Relaxed structures from a DFT study of interstitial N in In2O3 (Ia-3)

They can include metastable forms and reference structures, such as a clean host or a free molecule. Learned potentials proposed many of the starting structures, and made any amorphous part.

A periodic cell (In64NO96, charge +1, net moment 2 μB), relaxed in DD-r2SCAN (23.2% exact exchange):
161
Lattice="-10.079 0 10.079 -10.079 0 -10.079 0 -10.079 -10.079" pbc="T T T"
In -10.417 -10.073 -17.639
O -8.883 -8.967 -16.68
O -11.632 -8.882 -16.225
In -10.077 -7.552 -15.466
In -7.567 -9.745 -15.131
O -13.558 -8.891 -14.004
O -8.971 -8.515 -13.935
O -11.187 -6.604 -13.926
O -6.214 -8.991 -13.583
In -12.607 -7.561 -12.6
In -7.498 -7.553 -12.649
In -10.436 -4.998 -12.634
O -8.807 -6.052 -11.755
O -11.245 -8.959 -11.558
O -8.462 -8.869 -11.253
O -14.011 -8.539 -11.263
O -3.938 -8.526 -11.276
O -6.128 -6.586 -11.275
O -11.187 -3.476 -11.265
O -11.616 -6.206 -11.22
In -9.938 -7.428 -10.679
In -12.668 -9.803 -10.109
In -2.522 -9.739 -10.075
In -7.522 -5.348 -10.078
In -12.596 -4.705 -10.069
In -5.04 -7.562 -9.741
In -15.12 -7.55 -9.742
In -10.077 -2.514 -9.739
O -16.653 -8.887 -8.975
O -6.618 -8.894 -8.975
N -11.279 -8.198 -8.951
O -8.972 -6.561 -8.981
O -3.485 -6.226 -8.973
O -8.524 -3.841 -8.977
O -11.633 -1.19 -8.972
O -1.112 -8.522 -8.887
O -13.564 -6.24 -8.947
O -14.007 -3.478 -8.891
O -10.218 -8.815 -8.841
O -13.899 -8.985 -8.514
O -3.86 -8.97 -8.528
O -6.234 -6.159 -8.522
O -16.306 -6.14 -8.525
O -11.272 -3.94 -8.521
O -8.888 -1.1 -8.52
In -5.379 -10.078 -7.554
In -17.632 -7.553 -7.557
In -7.582 -7.577 -7.582
In -2.52 -7.558 -7.562
In -9.757 -5.057 -7.581
In -4.711 -5.054 -7.554
In -14.785 -5.01 -7.575
In -12.591 -2.512 -7.557
In -7.573 -2.527 -7.558
In -12.756 -7.554 -7.403
O -11.301 -6.184 -6.588
O -1.191 -6.133 -6.599
O -16.296 -3.938 -6.588
O -6.246 -3.945 -6.6
O -13.919 -1.098 -6.594
O -8.866 -9.022 -6.527
O -11.621 -8.963 -6.212
O -16.21 -8.527 -6.236
O -6.146 -8.515 -6.237
O -3.931 -6.603 -6.229
O -14.08 -6.542 -6.182
O -8.548 -6.253 -6.186
O -8.991 -3.507 -6.232
O -11.175 -1.55 -6.223
O -18.598 -6.221 -6.142
O -3.508 -3.859 -6.144
O -13.551 -3.843 -6.145
O -6.61 -1.2 -6.147
In -10.083 -7.577 -5.373
In -15.107 -2.514 -5.377
In -5.06 -2.532 -5.376
In -7.576 -4.713 -5.051
In -7.524 -9.742 -5.01
In -12.598 -5.356 -5.014
In -2.529 -5.385 -5.044
In -17.634 -4.692 -5.042
In -12.59 -0.334 -5.041
In -15.125 -7.568 -4.679
In -5.044 -7.554 -4.705
In -10.072 -2.517 -4.7
O -16.65 -6.218 -3.953
O -13.547 -8.883 -3.948
O -11.184 -6.597 -3.853
O -6.611 -6.232 -3.945
O -1.579 -3.853 -3.928
O -11.624 -3.843 -3.926
O -16.221 -3.476 -3.851
O -6.157 -3.491 -3.851
O -8.522 -1.191 -3.93
O -8.979 -8.518 -3.832
O -14.004 -1.556 -3.848
O -3.951 -1.565 -3.84
O -6.222 -8.962 -3.476
O -3.857 -6.151 -3.48
O -13.917 -6.147 -3.47
O -18.96 -3.919 -3.488
O -8.89 -3.934 -3.481
O -11.269 -1.09 -3.468
In -9.741 -10.074 -2.509
In -12.593 -7.558 -2.511
In -7.566 -7.555 -2.515
In -15.445 -5.029 -2.527
In -10.413 -5.039 -2.512
In -5.387 -5.038 -2.525
In -17.63 -2.507 -2.522
In -12.593 -2.529 -2.528
In -7.56 -2.522 -2.517
In -2.53 -2.519 -2.506
In -14.786 -0.008 -2.538
In -9.729 0.001 -2.525
In -4.698 -0.005 -2.511
O -8.889 -6.145 -1.551
O -13.921 -3.934 -1.558
O -16.305 -1.097 -1.558
O -6.234 -1.106 -1.558
O -11.271 -8.97 -1.549
O -3.85 -3.946 -1.549
O -6.139 -6.598 -1.196
O -11.182 -3.47 -1.182
O -19.047 -1.556 -1.191
O -8.975 -1.534 -1.17
O -8.52 -8.886 -1.095
O -11.629 -6.223 -1.103
O -16.666 -3.838 -1.116
O -6.599 -3.85 -1.105
O -13.573 -1.222 -1.114
O -3.486 -1.19 -1.101
In -10.078 -7.56 -0.332
In -15.133 -2.53 -0.343
In -5.04 -2.523 -0.344
In -7.562 -5.386 -0.002
In -12.6 -4.701 -0.001
In -17.638 -0.337 0.003
In -7.559 -0.34 -0.001
In -10.078 -2.519 0.346
O -8.525 -3.868 1.103
O -8.975 -6.601 1.198
O -14.029 -3.49 1.183
O -16.227 -1.56 1.188
O -6.132 -1.553 1.186
O -11.619 -1.103 1.18
O -11.277 -3.901 1.558
O -8.855 -1.179 1.587
In -9.74 -5.03 2.522
In -7.515 -2.557 2.511
In -12.648 -2.532 2.509
In -15.474 -0.013 2.519
In -10.293 -0.273 2.78
O -13.945 -1.11 3.487
O -8.968 -3.467 3.851
O -11.256 -1.684 3.933
O -6.582 -1.195 3.939
In -12.63 -0.365 5.063
In -10.068 -2.548 5.43
O -8.525 -1.182 6.148
O -11.273 -1.106 6.608

A periodic cell (In64NO96, charge +3), relaxed in r2SCAN:
161
Lattice="-10.1569 0 10.1569 -10.1569 0 -10.1569 0 -10.1569 -10.1569" pbc="T T T"
O -8.893 -9.065 -16.773
O -11.694 -8.99 -16.449
In -10.157 -7.618 -15.575
In -7.581 -9.85 -15.181
O -13.642 -8.947 -14.146
O -9.044 -8.591 -14.046
O -11.271 -6.645 -14.047
O -6.282 -9.029 -13.646
In -12.683 -7.618 -12.687
In -7.632 -7.617 -12.686
In -10.491 -5.079 -12.68
O -11.356 -9.036 -11.718
O -8.959 -6.199 -11.718
O -14.126 -8.591 -11.369
O -3.981 -8.609 -11.357
O -6.189 -6.644 -11.369
O -8.592 -8.967 -11.263
O -11.723 -6.268 -11.263
O -11.274 -3.488 -11.348
In -10.158 -7.618 -10.483
In -2.646 -9.898 -10.209
In -12.692 -9.814 -10.156
In -7.623 -5.42 -10.156
In -12.696 -4.733 -10.158
In -15.232 -7.633 -9.827
In -5.084 -7.602 -9.827
In -10.146 -2.531 -9.82
O -6.609 -8.97 -9.041
O -16.837 -8.932 -9.006
O -0.888 -8.177 -8.971
O -13.707 -6.266 -9.041
O -3.479 -6.303 -9.006
O -8.594 -3.88 -9.041
O -14.121 -3.495 -8.966
O -11.668 -1.02 -8.988
O -11.278 -8.59 -8.949
O -9.037 -6.645 -8.948
O -14.052 -9.04 -8.599
O -3.799 -9.046 -8.599
O -16.516 -6.19 -8.599
O -6.264 -6.196 -8.599
O -11.361 -3.898 -8.586
O -8.937 -1.129 -8.577
In -12.704 -7.622 -7.616
In -7.611 -7.613 -7.616
In -14.891 -5.071 -7.62
In -9.821 -5.068 -7.616
In -4.754 -5.045 -7.627
In -7.598 -2.565 -7.62
In -12.725 -2.528 -7.624
In -17.591 -7.622 -7.452
In -2.724 -7.613 -7.452
In -10.394 -0.193 -7.418
O -16.441 -3.981 -6.656
O -14.031 -1.098 -6.656
O -8.949 -9.052 -6.649
O -11.366 -6.183 -6.649
O -1.265 -6.171 -6.618
O -6.282 -3.967 -6.644
O -6.175 -8.592 -6.286
O -14.14 -6.643 -6.286
O -18.779 -6.246 -6.292
O -9.048 -3.497 -6.272
O -11.723 -8.957 -6.19
O -16.269 -8.646 -6.221
O -4.046 -6.589 -6.221
O -8.591 -6.278 -6.19
O -13.678 -3.871 -6.199
O -3.511 -3.87 -6.194
O -11.313 -1.639 -6.219
O -6.646 -1.208 -6.194
In -10.158 -7.618 -5.425
In -15.236 -2.539 -5.418
In -5.079 -2.539 -5.421
In -7.614 -9.82 -5.095
In -12.701 -5.415 -5.095
In -17.762 -4.723 -5.059
In -7.623 -4.736 -5.086
In -12.71 -0.355 -5.059
In -2.577 -5.386 -5.024
In -15.223 -7.604 -4.709
In -5.092 -7.631 -4.71
In -10.155 -2.566 -4.698
O -13.677 -8.969 -3.962
O -16.831 -6.289 -3.989
O -6.639 -6.266 -3.962
O -11.749 -3.88 -3.962
O -1.555 -3.877 -3.953
O -8.604 -1.201 -3.953
O -9.048 -8.572 -3.854
O -11.267 -6.663 -3.854
O -16.346 -3.51 -3.879
O -6.201 -3.504 -3.887
O -14.127 -1.568 -3.879
O -3.957 -1.574 -3.887
O -6.264 -9.059 -3.522
O -14.051 -6.176 -3.522
O -3.876 -6.207 -3.49
O -19.114 -3.959 -3.5
O -8.953 -3.97 -3.5
O -11.358 -1.119 -3.501
In -12.767 -7.616 -2.575
In -7.549 -7.619 -2.574
In -5.398 -5.055 -2.571
In -10.525 -5.025 -2.568
In -2.542 -2.56 -2.555
In -7.616 -2.519 -2.555
In -4.76 -0.023 -2.571
In -15.592 -5.071 -2.537
In -17.761 -2.541 -2.53
In -12.711 -2.537 -2.53
In -14.88 -0.007 -2.537
In -9.824 0 -2.523
O -14.039 -3.975 -1.565
O -3.876 -3.97 -1.572
O -16.433 -1.103 -1.565
O -6.282 -1.108 -1.572
O -11.413 -9.126 -1.543
O -8.902 -6.109 -1.542
O -8.556 -8.957 -1.168
O -6.177 -6.626 -1.201
O -11.759 -6.278 -1.168
O -11.288 -3.527 -1.182
O -19.184 -1.551 -1.182
O -9.041 -1.59 -1.191
O -16.807 -3.877 -1.111
O -6.626 -3.834 -1.14
O -13.665 -1.201 -1.11
O -3.532 -1.244 -1.14
In -10.158 -7.617 -0.841
In -15.236 -2.539 -0.35
In -5.079 -2.539 -0.353
In -7.512 -5.336 -0.052
In -12.717 -4.739 0.007
In -17.755 -0.339 0.007
In -7.619 -0.346 -0.001
In -10.169 -2.547 0.337
O -11.722 -1.198 1.116
O -9.271 -7.059 1.187
O -8.647 -4.058 1.169
O -14.125 -3.512 1.194
O -16.347 -1.566 1.194
O -6.195 -1.583 1.191
O -11.378 -3.949 1.58
O -8.955 -1.18 1.571
N -10.158 -7.619 1.898
In -7.591 -2.55 2.533
In -12.718 -2.513 2.537
In -15.561 -0.033 2.53
In -10.494 -0.01 2.541
In -5.424 -0.008 2.537
In -9.922 -4.885 2.738
O -14.033 -1.112 3.514
O -9.003 -3.439 3.938
O -11.267 -1.581 3.885
O -6.637 -1.208 3.957
In -12.692 -0.342 5.071
In -10.161 -2.512 5.459
O -8.567 -1.199 6.196
O -11.362 -1.109 6.656
In -9.79 -0.053 7.589

A periodic cell (In64NO96, charge +2, net moment 1 μB), relaxed in r2SCAN:
161
Lattice="-10.1569 0 10.1569 -10.1569 0 -10.1569 0 -10.1569 -10.1569" pbc="T T T"
O -8.944 -9.05 -16.822
O -11.725 -8.957 -16.349
In -10.155 -7.619 -15.593
In -7.606 -9.824 -15.267
O -13.683 -8.957 -14.129
O -9.031 -8.572 -14.043
O -11.26 -6.652 -14.026
O -6.255 -9.06 -13.697
In -7.537 -7.616 -12.751
In -12.743 -7.612 -12.736
In -10.519 -5.039 -12.719
O -11.389 -9.102 -11.766
O -8.89 -6.123 -11.703
O -8.512 -8.968 -11.374
O -3.983 -8.598 -11.359
O -6.173 -6.616 -11.366
O -14.106 -8.596 -11.347
O -11.73 -6.297 -11.311
O -11.278 -3.523 -11.347
In -10.105 -7.642 -10.935
In -12.722 -9.865 -10.19
In -2.549 -9.816 -10.15
In -7.529 -5.326 -10.219
In -12.696 -4.736 -10.153
In -15.201 -7.593 -9.815
In -5.109 -7.639 -9.825
In -10.166 -2.542 -9.816
O -10.685 -8.765 -9.127
O -16.729 -8.966 -9.047
O -6.715 -8.94 -9.028
O -13.632 -6.266 -9.004
O -3.589 -6.275 -9.04
O -8.632 -4.013 -9.009
O -14.126 -3.501 -8.961
O -11.725 -1.191 -9.042
O -1.136 -8.585 -8.944
O -9.697 -6.824 -8.853
O -13.889 -9.004 -8.579
O -3.917 -9.039 -8.597
O -16.411 -6.192 -8.594
O -6.422 -6.207 -8.605
O -11.382 -3.932 -8.579
O -8.954 -1.16 -8.589
N -10.688 -7.631 -8.406
In -15.541 -10.152 -7.63
In -17.751 -7.617 -7.62
In -2.562 -7.624 -7.617
In -4.766 -5.087 -7.621
In -14.909 -5.032 -7.617
In -12.721 -2.51 -7.616
In -7.6 -2.548 -7.626
In -10.498 -0.006 -7.618
In -7.578 -7.65 -7.525
In -12.787 -7.523 -7.452
In -9.919 -4.952 -7.477
O -1.212 -6.195 -6.653
O -6.291 -3.983 -6.659
O -8.955 -9.045 -6.612
O -16.446 -3.955 -6.642
O -14.043 -1.093 -6.643
O -11.417 -6.074 -6.472
O -11.719 -8.975 -6.253
O -16.32 -8.594 -6.293
O -6.176 -8.605 -6.256
O -3.989 -6.647 -6.288
O -8.626 -6.263 -6.266
O -11.272 -1.575 -6.276
O -14.193 -6.573 -6.224
O -18.741 -6.281 -6.194
O -3.53 -3.883 -6.201
O -13.685 -3.845 -6.178
O -9.016 -3.465 -6.246
O -6.63 -1.205 -6.213
In -10.187 -7.6 -5.384
In -15.244 -2.516 -5.417
In -5.082 -2.541 -5.424
In -2.546 -5.418 -5.096
In -17.783 -4.731 -5.086
In -7.62 -4.736 -5.071
In -12.695 -0.339 -5.083
In -7.611 -9.822 -5.043
In -12.749 -5.353 -4.982
In -15.231 -7.63 -4.722
In -5.088 -7.607 -4.729
In -10.163 -2.53 -4.718
O -13.644 -8.951 -3.97
O -16.785 -6.26 -3.975
O -6.674 -6.283 -3.976
O -1.587 -3.881 -3.964
O -8.565 -1.207 -3.98
O -9.05 -8.584 -3.871
O -11.716 -3.86 -3.924
O -16.36 -3.496 -3.888
O -6.194 -3.515 -3.887
O -14.116 -1.562 -3.876
O -3.968 -1.571 -3.885
O -11.275 -6.651 -3.819
O -6.283 -9.03 -3.499
O -14.04 -6.206 -3.473
O -3.893 -6.181 -3.529
O -19.111 -3.966 -3.496
O -8.962 -3.967 -3.504
O -11.353 -1.11 -3.515
In -15.557 -5.043 -2.567
In -17.77 -2.507 -2.556
In -14.903 0 -2.556
In -9.78 -0.044 -2.592
In -9.825 -10.155 -2.519
In -12.691 -7.622 -2.507
In -7.626 -7.618 -2.523
In -10.494 -5.08 -2.505
In -5.43 -5.075 -2.54
In -12.69 -2.533 -2.534
In -7.61 -2.548 -2.538
In -2.552 -2.539 -2.535
In -4.728 -0.012 -2.541
O -14.031 -3.954 -1.571
O -3.877 -3.978 -1.565
O -16.43 -1.097 -1.571
O -6.28 -1.114 -1.572
O -11.358 -9.046 -1.546
O -8.956 -6.2 -1.55
O -6.177 -6.65 -1.204
O -11.278 -3.502 -1.181
O -19.193 -1.583 -1.189
O -9.043 -1.561 -1.193
O -8.588 -8.965 -1.095
O -11.73 -6.277 -1.072
O -6.649 -3.882 -1.114
O -16.777 -3.824 -1.142
O -13.671 -1.209 -1.125
O -3.51 -1.204 -1.114
In -10.159 -7.622 -0.32
In -15.222 -2.522 -0.35
In -5.081 -2.54 -0.348
In -7.612 -5.429 0.003
In -12.712 -4.74 0.009
In -7.622 -0.356 -0.001
In -17.764 -0.341 0.005
In -10.155 -2.552 0.345
O -8.592 -3.897 1.116
O -9.026 -6.663 1.211
O -14.139 -3.514 1.196
O -16.344 -1.575 1.194
O -6.195 -1.561 1.193
O -11.713 -1.143 1.15
O -11.366 -3.95 1.577
O -8.943 -1.159 1.581
In -9.817 -5.084 2.539
In -12.72 -2.551 2.534
In -7.607 -2.563 2.537
In -5.432 -0.014 2.538
In -10.428 -0.157 2.674
O -14.029 -1.109 3.5
O -9.053 -3.507 3.886
O -11.306 -1.623 3.924
O -6.661 -1.194 3.965
In -12.706 -0.347 5.09
In -10.157 -2.557 5.449
O -8.604 -1.193 6.2
O -11.359 -1.118 6.658

A periodic cell (In64NO96, charge +1, net moment 2 μB), relaxed in r2SCAN:
161
Lattice="-10.1569 0 10.1569 -10.1569 0 -10.1569 0 -10.1569 -10.1569" pbc="T T T"
In -10.499 -10.151 -17.776
O -8.954 -9.035 -16.811
O -11.723 -8.953 -16.352
In -10.155 -7.611 -15.587
In -7.625 -9.819 -15.248
O -13.662 -8.962 -14.113
O -9.038 -8.579 -14.045
O -11.276 -6.655 -14.037
O -6.262 -9.059 -13.686
In -12.706 -7.619 -12.701
In -7.559 -7.612 -12.744
In -10.518 -5.036 -12.733
O -8.878 -6.1 -11.846
O -11.331 -9.027 -11.659
O -3.967 -8.59 -11.36
O -6.178 -6.638 -11.361
O -11.275 -3.501 -11.351
O -8.533 -8.937 -11.336
O -14.117 -8.602 -11.35
O -11.712 -6.249 -11.313
In -10.025 -7.483 -10.758
In -12.762 -9.873 -10.186
In -2.541 -9.813 -10.153
In -7.58 -5.391 -10.157
In -12.695 -4.738 -10.148
In -15.237 -7.607 -9.817
In -5.079 -7.62 -9.815
In -10.155 -2.533 -9.814
O -9.038 -6.613 -9.052
O -16.784 -8.957 -9.042
O -6.67 -8.965 -9.043
O -1.122 -8.587 -8.958
N -11.382 -8.266 -9.049
O -13.667 -6.285 -9.016
O -3.511 -6.273 -9.041
O -8.588 -3.872 -9.045
O -14.113 -3.502 -8.961
O -11.724 -1.198 -9.04
O -10.3 -8.868 -8.872
O -14.012 -9.052 -8.578
O -3.891 -9.038 -8.592
O -16.431 -6.189 -8.59
O -6.281 -6.209 -8.586
O -11.357 -3.969 -8.586
O -8.958 -1.11 -8.585
In -17.769 -7.611 -7.616
In -7.641 -7.637 -7.64
In -2.54 -7.617 -7.621
In -14.897 -5.051 -7.634
In -9.83 -5.097 -7.641
In -4.747 -5.093 -7.613
In -12.688 -2.532 -7.615
In -7.632 -2.546 -7.617
In -12.843 -7.614 -7.47
O -1.199 -6.183 -6.652
O -6.293 -3.974 -6.653
O -8.933 -9.094 -6.575
O -11.382 -6.235 -6.642
O -16.42 -3.969 -6.64
O -14.027 -1.11 -6.646
O -11.711 -9.035 -6.257
O -16.339 -8.591 -6.282
O -6.194 -8.581 -6.284
O -3.96 -6.655 -6.276
O -9.059 -3.534 -6.279
O -11.263 -1.564 -6.27
O -14.181 -6.6 -6.232
O -18.741 -6.267 -6.191
O -8.612 -6.301 -6.235
O -13.654 -3.877 -6.194
O -3.533 -3.89 -6.195
O -6.662 -1.208 -6.196
In -10.159 -7.638 -5.414
In -5.098 -2.552 -5.419
In -15.223 -2.534 -5.419
In -12.694 -5.402 -5.054
In -2.549 -5.427 -5.085
In -17.77 -4.728 -5.081
In -7.634 -4.749 -5.09
In -12.687 -0.338 -5.08
In -7.58 -9.817 -5.047
In -15.241 -7.627 -4.716
In -5.083 -7.612 -4.741
In -10.15 -2.537 -4.736
O -13.653 -8.953 -3.973
O -16.78 -6.266 -3.982
O -6.663 -6.279 -3.973
O -11.715 -3.875 -3.956
O -1.593 -3.883 -3.959
O -8.586 -1.199 -3.959
O -9.045 -8.583 -3.861
O -11.271 -6.65 -3.885
O -16.347 -3.503 -3.882
O -6.206 -3.517 -3.883
O -14.11 -1.57 -3.879
O -3.981 -1.578 -3.871
O -6.268 -9.029 -3.501
O -14.026 -6.196 -3.498
O -3.889 -6.199 -3.508
O -8.96 -3.962 -3.507
O -19.107 -3.949 -3.513
O -11.354 -1.102 -3.495
In -14.898 -0.008 -2.557
In -9.815 -10.152 -2.528
In -12.69 -7.616 -2.53
In -7.624 -7.613 -2.534
In -15.565 -5.069 -2.547
In -10.494 -5.078 -2.531
In -5.43 -5.076 -2.544
In -17.766 -2.527 -2.541
In -12.69 -2.548 -2.547
In -7.619 -2.541 -2.536
In -2.55 -2.537 -2.525
In -9.803 0.001 -2.546
In -4.735 -0.004 -2.53
O -11.356 -9.038 -1.562
O -8.959 -6.194 -1.564
O -14.03 -3.962 -1.572
O -3.882 -3.974 -1.563
O -16.428 -1.107 -1.571
O -6.282 -1.115 -1.57
O -6.189 -6.649 -1.203
O -11.27 -3.496 -1.191
O -19.192 -1.569 -1.198
O -9.043 -1.546 -1.178
O -8.584 -8.957 -1.104
O -11.72 -6.27 -1.114
O -16.795 -3.869 -1.127
O -6.652 -3.88 -1.115
O -13.674 -1.227 -1.122
O -3.513 -1.197 -1.11
In -10.156 -7.618 -0.335
In -15.249 -2.548 -0.347
In -5.08 -2.541 -0.347
In -7.621 -5.427 -0.002
In -12.698 -4.737 -0.001
In -17.774 -0.34 0.004
In -7.618 -0.343 0
In -10.157 -2.538 0.35
O -8.59 -3.898 1.113
O -9.043 -6.653 1.206
O -14.137 -3.517 1.19
O -16.354 -1.573 1.196
O -6.182 -1.566 1.194
O -11.708 -1.111 1.191
O -11.363 -3.93 1.571
O -8.925 -1.189 1.601
In -9.815 -5.068 2.541
In -12.748 -2.55 2.525
In -7.573 -2.577 2.531
In -15.595 -0.012 2.54
In -5.421 0 2.545
In -10.374 -0.279 2.807
O -14.055 -1.12 3.513
O -9.036 -3.492 3.883
O -11.348 -1.702 3.966
O -6.633 -1.204 3.969
In -12.729 -0.367 5.103
In -10.145 -2.568 5.473
O -8.589 -1.191 6.198
O -11.358 -1.115 6.66
